Relaxed structures from a DFT study of the gas-phase reaction HfCpCl3 + SiF(OSiH3)3 → HfCl3F + Si(OSiH3)3(cyclo[CHCHCHCHCH]); second reactant: a molecular model of a fluoride, surface modeled: silica

They can include metastable forms and fragments. Learned potentials proposed many of the starting structures.

The reactants' complex (5 C, 3 Cl, 1 F, 14 H, 1 Hf, 3 O and 4 Si atoms, singlet), relaxed in ωB97X-D3(BJ):
31
pbc="F F F"
Hf -0.229 2.094 1.724
C -1.846 1.675 -0.098
H -1.526 1.027 -0.913
C -2.465 1.253 1.104
H -2.696 0.223 1.374
C -2.669 2.399 1.918
H -3.099 2.403 2.92
C -2.187 3.531 1.211
H -2.179 4.557 1.575
C -1.668 3.083 -0.03
H -1.192 3.703 -0.79
Cl -0.166 0.5 3.442
Cl 0.604 4.031 2.763
Cl 1.499 1.577 0.191
F -0.509 -1.098 0.501
Si 0.302 -1.671 -0.751
O -0.322 -3.113 -1.107
Si 0.173 -4.678 -0.963
H 0.783 -4.897 0.372
H -1.018 -5.544 -1.124
H 1.17 -4.989 -2.018
O 0.063 -0.656 -1.977
Si 0.881 0.341 -3.001
H 0.678 -0.158 -4.384
H 2.326 0.351 -2.679
H 0.309 1.704 -2.885
O 1.853 -1.819 -0.365
Si 3.021 -1.509 0.758
H 3.719 -2.791 1.027
H 2.409 -0.999 2.006
H 3.982 -0.531 0.2
